Relaxed structures: P21/m Nb2Se3(10-1) on R-3m NaErS2(0001)

4 cells of Nb2Se3(10-1) on 10 of NaErS2(0001), with [111] along [5-1-40]; the film is strained by −1.8% and −1.8% in the plane and +1.5% along its normal. The learned potential PET-MAD placed the film on the substrate, for up to three pairs of terminations. DFT then relaxed up to 6 Å on each side of the interface, with the rest of the substrate held and the rest of the film rigid, and the same atoms of each slab alone.

The interface (30 Er, 30 Na, 32 Nb, 60 S and 48 Se atoms), relaxed in r2SCAN+rVV10:
200
Lattice="-1.957 -10.1688 0 11.7419 -6.7792 0 0 0 44.8" pbc="T T F"
Na 1.93 -10.184 6.842
Na 9.758 -10.184 6.842
Na -0.027 -6.795 6.842
Na 7.801 -6.795 6.842
Na 5.844 -3.405 6.842
S 3.907 -11.302 8.207
S 1.95 -7.913 8.207
S 9.778 -7.913 8.207
S -0.007 -4.523 8.207
S 7.821 -4.523 8.207
S 9.786 -14.686 8.261
S 0.001 -11.296 8.261
S 7.829 -11.296 8.261
S 5.872 -7.907 8.261
S 3.915 -4.517 8.261
Er 7.842 -15.812 9.742
Er 5.885 -12.422 9.742
Er 3.928 -9.033 9.742
Er 1.971 -5.643 9.742
Er 0.014 -2.253 9.742
Er 9.762 -12.44 9.791
Er -0.023 -9.05 9.791
Er 7.805 -9.05 9.791
Er 5.848 -5.661 9.791
Er 3.891 -2.271 9.791
S 7.808 -13.569 11.298
S 3.931 -13.546 11.293
S 1.974 -10.157 11.293
S 5.851 -10.179 11.298
S 9.802 -10.157 11.293
S 0.017 -6.767 11.293
S 3.894 -6.79 11.298
S 7.845 -6.767 11.293
S 11.722 -6.79 11.298
S 1.937 -3.4 11.298
Na 9.785 -14.688 13.077
Na 3.914 -11.299 13.077
Na 7.828 -11.299 13.077
Na 1.957 -7.909 13.077
Na 5.871 -7.909 13.077
Na 9.785 -7.909 13.077
Na 0 -4.519 13.077
Na 3.914 -4.519 13.077
Na 7.828 -4.519 13.077
Na 1.957 -1.13 13.077
S 5.871 -12.429 14.852
S 9.785 -12.429 14.852
S 0 -9.039 14.852
S 3.914 -9.039 14.852
S 7.828 -9.039 14.852
S 1.957 -5.649 14.852
S 5.871 -5.649 14.852
S 9.785 -5.649 14.852
S 0 -2.26 14.852
S 3.914 -2.26 14.852
Er 7.828 -13.558 16.349
Er 1.957 -10.169 16.349
Er 5.871 -10.169 16.349
Er 9.785 -10.169 16.349
Er 0 -6.779 16.349
Er 3.914 -6.779 16.349
Er 7.828 -6.779 16.349
Er 1.957 -3.39 16.349
Er 5.871 -3.39 16.349
Er 0 0 16.349
S 9.785 -14.688 17.847
S 3.914 -11.299 17.847
S 7.828 -11.299 17.847
S 1.957 -7.909 17.847
S 5.871 -7.909 17.847
S 9.785 -7.909 17.847
S 0 -4.519 17.847
S 3.914 -4.519 17.847
S 7.828 -4.519 17.847
S 1.957 -1.13 17.847
Na 5.871 -12.429 19.622
Na 9.785 -12.429 19.622
Na 0 -9.039 19.622
Na 3.914 -9.039 19.622
Na 7.828 -9.039 19.622
Na 1.957 -5.649 19.622
Na 5.871 -5.649 19.622
Na 9.785 -5.649 19.622
Na 0 -2.26 19.622
Na 3.914 -2.26 19.622
S 7.854 -13.574 21.4
S -1.931 -10.153 21.422
S 1.933 -10.175 21.419
S 5.883 -10.18 21.373
S 9.78 -10.183 21.39
S -0.023 -6.795 21.421
S 3.909 -6.766 21.386
S 7.827 -6.787 21.378
S 1.965 -3.364 21.415
S 5.855 -3.397 21.398
Er 5.891 -14.689 22.883
Er 3.936 -11.288 22.885
Er 7.818 -11.331 22.909
Er 1.969 -7.893 22.907
Er 5.851 -7.927 22.874
Er 9.807 -7.905 22.886
Er 0.012 -4.51 22.905
Er 3.886 -4.526 22.924
Er 9.763 -14.703 22.978
Er 1.933 -1.131 22.968
S 7.821 -9.067 24.341
S 1.972 -12.414 24.433
S 5.877 -12.439 24.37
S 9.785 -12.422 24.419
S 3.935 -9.034 24.353
S 5.863 -5.666 24.36
S 9.757 -5.673 24.404
S 1.952 -5.645 24.375
S -0.016 -2.265 24.389
S 0.011 -9.019 24.47
Na 2.042 -10.109 25.845
Na 7.743 -6.887 25.777
Na 5.906 -3.41 25.773
Na 9.765 -10.127 25.89
Na 0.032 -6.694 25.969
Se 7.973 -9.708 28.323
Se 5.069 -7.991 28.28
Se 11.03 -7.848 28.309
Se 2.144 -6.326 28.295
Se -0.803 -4.64 28.286
Se 2.226 -2.756 28.295
Se 8.098 -6.135 28.426
Se 5.164 -4.455 28.371
Se -0.82 -8.049 28.745
Se 7.982 -13.127 28.768
Se 5.021 -11.432 28.758
Se 2.107 -9.73 28.771
Nb 8.538 -15.59 29.22
Nb 2.619 -12.194 29.246
Nb -0.296 -10.506 29.219
Nb 5.594 -13.871 29.261
Nb 8.973 -8.128 30.049
Nb 3.026 -4.693 30.023
Nb 0.127 -3.028 30.011
Nb 5.96 -6.405 30.06
Nb 0.363 -6.002 30.15
Nb 9.18 -11.1 30.152
Nb 6.174 -9.381 30.154
Nb 3.316 -7.705 30.156
Nb 7.59 -13.806 31.297
Nb 4.658 -12.111 31.302
Nb 1.714 -10.424 31.289
Nb -1.211 -8.723 31.277
Se 10.074 -6.135 31.611
Se 7.131 -4.439 31.636
Se 4.191 -2.744 31.63
Se 1.254 -1.052 31.607
Se 10.118 -9.488 31.846
Se 7.17 -7.782 31.828
Se 4.203 -6.06 31.846
Se 1.283 -4.378 31.84
Se 10.038 -12.962 31.97
Se 7.095 -11.265 31.975
Se 4.157 -9.567 31.977
Se 1.227 -7.876 31.969
Se 7.504 -13.952 34.283
Se 4.569 -12.257 34.283
Se 1.633 -10.562 34.283
Se -1.302 -8.867 34.283
Se 9.401 -7.269 34.452
Se 6.465 -5.574 34.452
Se 3.53 -3.879 34.452
Se 0.594 -2.184 34.452
Se 9.435 -10.605 34.687
Se 6.499 -8.91 34.687
Se 3.564 -7.215 34.687
Se 0.628 -5.52 34.687
Nb 9.953 -13.098 34.982
Nb 7.018 -11.403 34.982
Nb 4.082 -9.708 34.982
Nb 1.147 -8.013 34.982
Nb 8.382 -15.827 36.147
Nb 5.446 -14.133 36.147
Nb 2.511 -12.438 36.147
Nb -0.425 -10.743 36.147
Nb 10.605 -8.565 36.271
Nb 7.669 -6.87 36.271
Nb 4.734 -5.175 36.271
Nb 1.798 -3.481 36.271
Nb 9.014 -11.328 37.041
Nb 6.079 -9.633 37.041
Nb 3.143 -7.939 37.041
Nb 0.208 -6.244 37.041
Se 9.563 -13.771 37.512
Se 6.627 -12.076 37.512
Se 3.692 -10.381 37.512
Se 0.756 -8.686 37.512
Se 8.466 -8.892 37.906
Se 5.53 -7.198 37.906
Se 2.595 -5.503 37.906
Se -0.341 -3.808 37.906
Se 11.531 -6.979 38.016
Se 8.596 -5.284 38.016
Se 5.66 -3.589 38.016
Se 2.725 -1.894 38.016

The strained slab of P21/m Nb2Se3(10-1) alone (32 Nb and 48 Se atoms), relaxed in r2SCAN+rVV10:
80
Lattice="-1.957 -10.1688 0 11.7419 -6.7792 0 0 0 23.04" pbc="T T F"
Se 8.002 -9.718 6.679
Se 5.066 -8.023 6.679
Se 11.047 -7.845 6.69
Se 2.131 -6.328 6.679
Se 8.112 -6.151 6.69
Se -0.804 -4.633 6.679
Se 5.176 -4.456 6.69
Se 2.241 -2.761 6.69
Se 7.986 -13.136 7.157
Se 5.05 -11.441 7.157
Se 2.115 -9.746 7.157
Se -0.821 -8.051 7.157
Nb 8.523 -15.595 7.613
Nb 5.588 -13.9 7.613
Nb 2.652 -12.206 7.613
Nb -0.283 -10.511 7.613
Nb 8.939 -8.101 8.39
Nb 6.004 -6.406 8.39
Nb 3.068 -4.712 8.39
Nb 0.133 -3.017 8.39
Nb 9.164 -11.103 8.534
Nb 6.229 -9.409 8.534
Nb 3.293 -7.714 8.534
Nb 0.358 -6.019 8.534
Nb 7.605 -13.814 9.681
Nb 4.669 -12.119 9.681
Nb 1.734 -10.425 9.681
Nb -1.202 -8.73 9.681
Se 10.077 -6.143 9.995
Se 7.142 -4.448 9.995
Se 4.206 -2.753 9.995
Se 1.271 -1.058 9.995
Se 10.112 -9.466 10.196
Se 7.177 -7.772 10.196
Se 4.241 -6.077 10.196
Se 1.306 -4.382 10.196
Se 10.047 -12.961 10.36
Se 7.111 -11.266 10.36
Se 4.176 -9.572 10.36
Se 1.24 -7.877 10.36
Se 7.519 -13.953 12.647
Se 4.584 -12.258 12.647
Se 1.648 -10.564 12.647
Se -1.287 -8.869 12.647
Se 9.416 -7.27 12.815
Se 6.481 -5.575 12.815
Se 3.545 -3.881 12.815
Se 0.61 -2.186 12.815
Se 9.45 -10.606 13.05
Se 6.515 -8.911 13.05
Se 3.579 -7.216 13.05
Se 0.644 -5.521 13.05
Nb 9.969 -13.099 13.345
Nb 7.033 -11.404 13.345
Nb 4.098 -9.709 13.345
Nb 1.162 -8.014 13.345
Nb 8.397 -15.829 14.51
Nb 5.462 -14.134 14.51
Nb 2.526 -12.439 14.51
Nb -0.409 -10.744 14.51
Nb 10.62 -8.566 14.634
Nb 7.685 -6.872 14.634
Nb 4.749 -5.177 14.634
Nb 1.814 -3.482 14.634
Nb 9.03 -11.329 15.404
Nb 6.094 -9.635 15.404
Nb 3.159 -7.94 15.404
Nb 0.223 -6.245 15.404
Se 9.578 -13.772 15.875
Se 6.643 -12.077 15.875
Se 3.707 -10.382 15.875
Se 0.772 -8.688 15.875
Se 8.481 -8.894 16.269
Se 5.545 -7.199 16.269
Se 2.61 -5.504 16.269
Se -0.326 -3.809 16.269
Se 11.547 -6.98 16.379
Se 8.611 -5.285 16.379
Se 5.676 -3.59 16.379
Se 2.74 -1.895 16.379
